Relaxed surfaces of Rb3VSe3S (Pnma)

Miller indices refer to the conventional cell with roughly a = 9.7 Å, b = 11.1 Å, c = 9.6 Å. A slab's termination, or an adsorbate's site, needn't be the most stable one. Unless it was free, the lattice is the bulk crystal's, which may come from another functional.

A (001) slab (12 Rb, 4 S, 12 Se and 4 V atoms), relaxed in r2SCAN+rVV10:
32
Lattice="9.7196 0 0 0 11.0515 0 0 0 25.3579" pbc="T T F"
S 3.046 2.763 7.862
Rb 5.111 0.3 8.372
Rb 5.111 5.226 8.372
Rb 1.189 8.289 9.598
Se 4.736 8.289 9.666
Se 7.972 6.399 9.787
Se 7.972 10.178 9.787
V 2.874 2.763 9.972
V 6.897 8.289 10.467
Se 1.792 0.869 10.637
Se 1.792 4.656 10.637
Se 5.012 2.763 10.898
Rb 8.54 2.763 11.076
Rb 4.433 5.995 12.348
Rb 4.433 10.582 12.348
S 6.852 8.289 12.601
S 1.992 8.289 12.757
Rb 9.292 5.995 13.01
Rb 9.292 10.582 13.01
Rb 3.68 2.763 14.282
Se 0.152 2.763 14.46
Se 6.652 0.869 14.721
Se 6.652 4.656 14.721
V 2.037 8.289 14.89
V 7.734 2.763 15.386
Se 3.113 6.399 15.57
Se 3.113 10.178 15.57
Se 9.596 8.289 15.692
Rb 6.049 8.289 15.76
Rb 0.251 0.3 16.986
Rb 0.251 5.226 16.986
S 7.906 2.763 17.496

A (001) slab with H added as an adsorbate (1 H, 12 Rb, 4 S, 12 Se and 4 V atoms, net moment 1 μB), relaxed in r2SCAN+rVV10 with the first 16 atoms held:
33
Lattice="9.7196 0 0 0 11.0515 0 0 0 25.3579" pbc="T T F"
S 3.046 2.763 6.612
Rb 5.111 0.3 7.122
Rb 5.111 5.226 7.122
Rb 1.189 8.289 8.348
Se 4.736 8.289 8.416
Se 7.972 6.399 8.537
Se 7.972 10.178 8.537
V 2.874 2.763 8.722
V 6.897 8.289 9.217
Se 1.792 0.869 9.387
Se 1.792 4.656 9.387
Se 5.012 2.763 9.648
Rb 8.54 2.763 9.826
Rb 4.433 5.995 11.098
Rb 4.433 10.582 11.098
S 6.852 8.289 11.351
S 1.97 8.292 11.497
Rb 9.263 5.974 11.782
Rb 9.264 10.6 11.782
Rb 3.545 2.765 12.936
Se 0.107 2.763 13.319
Se 6.55 0.803 13.554
Se 6.553 4.723 13.562
V 2.018 8.284 13.63
V 7.583 2.762 14.102
Se 3.083 6.389 14.304
Se 3.096 10.164 14.326
Se 9.573 8.286 14.431
Rb 6.024 8.269 14.489
Rb 0.232 0.261 15.686
Rb 0.226 5.267 15.699
S 8.008 2.757 16.4
H 6.771 2.746 16.931

A (001) slab with H added as an adsorbate (1 H, 12 Rb, 4 S, 12 Se and 4 V atoms, net moment 1 μB), relaxed in r2SCAN+rVV10 with the first 16 atoms held:
33
Lattice="9.7196 0 0 0 11.0515 0 0 0 25.3579" pbc="T T F"
S 3.046 2.763 6.612
Rb 5.111 0.3 7.122
Rb 5.111 5.226 7.122
Rb 1.189 8.289 8.348
Se 4.736 8.289 8.416
Se 7.972 6.399 8.537
Se 7.972 10.178 8.537
V 2.874 2.763 8.722
V 6.897 8.289 9.217
Se 1.792 0.869 9.387
Se 1.792 4.656 9.387
Se 5.012 2.763 9.648
Rb 8.54 2.763 9.826
Rb 4.433 5.995 11.098
Rb 4.433 10.582 11.098
S 6.852 8.289 11.351
S 1.968 8.308 11.504
Rb 9.308 6.041 11.752
Rb 9.233 10.632 11.81
Rb 3.399 2.684 12.863
Se 9.702 2.829 13.21
Se 6.481 0.785 13.568
Se 6.677 4.776 13.59
V 2.008 8.313 13.638
Se 3.108 6.435 14.334
Se 3.056 10.218 14.296
V 7.598 2.619 14.357
H 5.492 4.977 14.45
Se 9.576 8.304 14.45
Rb 6.03 8.474 14.536
Rb 0.209 5.199 15.731
Rb 0.278 0.327 15.787
S 7.893 2.72 16.457

A (001) slab with H added as an adsorbate (1 H, 12 Rb, 4 S, 12 Se and 4 V atoms, net moment 1 μB), relaxed in r2SCAN+rVV10 with the first 16 atoms held:
33
Lattice="9.7196 0 0 0 11.0515 0 0 0 25.3579" pbc="T T F"
S 3.046 2.763 6.612
Rb 5.111 0.3 7.122
Rb 5.111 5.226 7.122
Rb 1.189 8.289 8.348
Se 4.736 8.289 8.416
Se 7.972 6.399 8.537
Se 7.972 10.178 8.537
V 2.874 2.763 8.722
V 6.897 8.289 9.217
Se 1.792 0.869 9.387
Se 1.792 4.656 9.387
Se 5.012 2.763 9.648
Rb 8.54 2.763 9.826
Rb 4.433 5.995 11.098
Rb 4.433 10.582 11.098
S 6.852 8.289 11.351
S 2.007 8.345 11.601
Rb 9.324 5.99 11.748
Rb 9.272 10.525 11.77
Rb 3.654 2.83 13.002
Se 0.141 2.694 13.243
Se 6.661 4.609 13.367
Se 6.619 0.834 13.473
V 1.961 8.08 13.772
V 7.701 2.732 14.115
Se 3.121 6.197 14.363
Se 3.131 10.146 14.367
Rb 6.075 8.015 14.47
Se 9.496 8.176 14.552
Rb 0.019 0.22 15.707
Rb 0.263 5.108 15.82
H 3.295 10.094 15.833
S 7.801 2.768 16.234

A (001) slab with H added as an adsorbate (1 H, 12 Rb, 4 S, 12 Se and 4 V atoms, net moment 1 μB), relaxed in r2SCAN+rVV10 with the first 16 atoms held:
33
Lattice="9.7196 0 0 0 11.0515 0 0 0 25.3579" pbc="T T F"
S 3.046 2.763 6.612
Rb 5.111 0.3 7.122
Rb 5.111 5.226 7.122
Rb 1.189 8.289 8.348
Se 4.736 8.289 8.416
Se 7.972 6.399 8.537
Se 7.972 10.178 8.537
V 2.874 2.763 8.722
V 6.897 8.289 9.217
Se 1.792 0.869 9.387
Se 1.792 4.656 9.387
Se 5.012 2.763 9.648
Rb 8.54 2.763 9.826
Rb 4.433 5.995 11.098
Rb 4.433 10.582 11.098
S 6.852 8.289 11.351
S 1.989 8.317 11.508
Rb 9.362 6.041 11.777
Rb 9.27 10.611 11.796
H 6.902 4.552 12.078
Rb 3.455 2.659 12.928
Se 0.045 2.795 13.19
Se 6.483 4.664 13.49
Se 6.558 0.72 13.576
V 2.025 8.328 13.648
V 7.635 2.611 14.271
Se 3.143 6.468 14.337
Se 3.053 10.24 14.315
Se 9.589 8.284 14.459
Rb 6.03 8.437 14.535
Rb 0.32 5.181 15.715
Rb 0.222 0.325 15.777
S 7.87 2.855 16.37
